Relaxed surfaces of Y3RuO7 (C2221)

Miller indices refer to the conventional cell with roughly a = 7.5 Å, b = 10.5 Å, c = 7.4 Å. A slab's termination, or an adsorbate's site, needn't be the most stable one. Unless it was free, the lattice is the bulk crystal's, which may come from another functional.

A (011) slab (56 O, 8 Ru and 24 Y atoms), relaxed in r2SCAN:
88
Lattice="7.4135 0 0 0 12.7516 0 0 0 26.5233" pbc="T T F"
O 0.002 0.401 7.674
O 1.37 3.081 7.826
O 5.821 3.024 7.976
O 2.524 9.815 8.096
O 3.769 0.06 8.188
O 7.347 6.287 8.179
O 5.24 9.603 8.156
Ru 0 2.062 8.618
Y 1.793 11.983 8.624
Y 5.695 11.871 8.658
Y 7.132 8.419 8.819
Ru 3.716 8.66 8.84
Y 3.902 2.103 8.942
Y 1.628 5.13 8.882
Y 5.719 5.102 8.999
O 2.254 7.399 9.207
O 0.082 10.689 9.338
O 5.128 7.304 9.37
O 3.652 4.375 9.453
O 5.97 1.12 9.719
O 1.481 1.236 9.683
O 0 3.748 9.889
O 3.709 8.977 10.693
O 2.281 11.595 10.801
O 5.235 11.439 10.878
O 7.322 8.457 11.012
O 1.436 5.457 11.132
O 3.788 2.087 11.156
O 5.888 5.355 11.271
Y 1.932 7.597 11.574
Y 0.174 10.667 11.648
Ru 0.003 4.205 11.75
Y 5.39 7.552 11.73
Y 1.994 0.973 11.84
Y 3.54 4.351 11.761
Ru 3.702 10.655 11.79
Y 5.488 0.852 11.856
O 1.544 3.159 12.315
O 6.182 2.938 12.365
O 0.07 0.03 12.492
O 3.612 6.532 12.49
O 2.149 9.742 12.588
O 4.907 9.626 12.817
O 3.704 12.257 12.848
O 7.41 4.746 13.675
O 1.2 7.376 13.707
O 5.856 7.26 13.935
O 3.777 4.221 14.031
O 7.319 10.471 14.033
O 5.251 1.093 14.208
O 2.475 1.313 14.158
Y 5.701 3.279 14.683
Y 1.781 3.399 14.668
Ru 7.409 6.348 14.733
Ru 3.709 0.046 14.774
Y 1.683 9.45 14.794
Y 7.246 12.652 14.762
Y 3.881 6.335 14.875
Y 5.639 9.406 14.95
O 2.181 11.648 15.253
O 0.081 2.165 15.368
O 5.143 11.546 15.391
O 3.616 8.546 15.511
O 1.528 5.564 15.646
O 5.988 5.408 15.722
O 0.002 8.026 15.831
O 3.707 0.503 16.634
O 5.188 3.015 16.841
O 2.263 3.132 16.804
O 7.358 12.628 17.07
O 3.789 6.314 17.185
O 1.421 9.699 17.153
O 5.961 9.603 17.316
Y 2.012 11.901 17.524
Y 0.196 2.149 17.582
Y 5.334 11.872 17.641
Ru 0.009 8.343 17.684
Y 3.425 8.583 17.704
Ru 3.707 2.189 17.905
Y 5.5 5.02 17.9
Y 1.988 5.132 17.866
O 0.063 4.191 18.336
O 3.64 10.716 18.344
O 6.231 7.188 18.427
O 1.533 7.4 18.367
O 2.114 1.227 18.547
O 5.077 1.17 18.697
O 3.709 3.85 18.849

A (110) slab (28 O, 4 Ru and 12 Y atoms), relaxed in r2SCAN with the first 18 atoms held:
44
Lattice="6.391 0 0 0 7.361 0 0 0 27.3128" pbc="T T F"
Ru 4.24 0 11.739
Y 1.274 1.81 11.733
Ru 4.242 3.68 11.742
Y 0.817 5.49 11.747
O 3.678 1.84 12.141
O 6.104 3.43 12.116
O 6.142 0.192 12.207
O 3.987 3.931 13.624
O 4.06 7.169 13.689
O 1.169 1.84 13.927
O 1.103 5.521 13.974
Y 3.277 1.871 14.546
Y 6.3 0 14.632
Y 0.091 3.68 14.887
Y 3.114 5.551 14.973
O 5.288 1.84 15.545
O 5.222 5.521 15.592
O 2.331 3.488 15.831
O 6.279 7.323 7.781
O 3.152 1.823 7.912
O 3.183 5.565 8.103
Y 5.26 1.738 8.503
Y 1.936 0.011 8.613
Y 5.169 5.769 8.915
Y 2.363 3.683 8.974
O 0.9 1.958 9.543
O 0.811 5.311 9.527
O 4.506 3.512 9.767
O 4.506 0.302 9.891
O 2.363 3.888 11.316
O 2.365 7.111 11.296
O 4.782 5.539 11.35
O 2.192 0.226 15.796
O 0.18 3.848 17.247
O 2.757 5.565 17.299
O 0.256 7.107 17.641
Ru 2.167 0.079 17.655
Y 5.586 1.867 17.74
Y 5.095 5.464 17.744
Ru 2.136 3.722 17.849
O 3.992 0.283 18.123
O 1.638 1.854 18.127
O 4.03 3.434 18.17
O 1.64 4.364 19.414
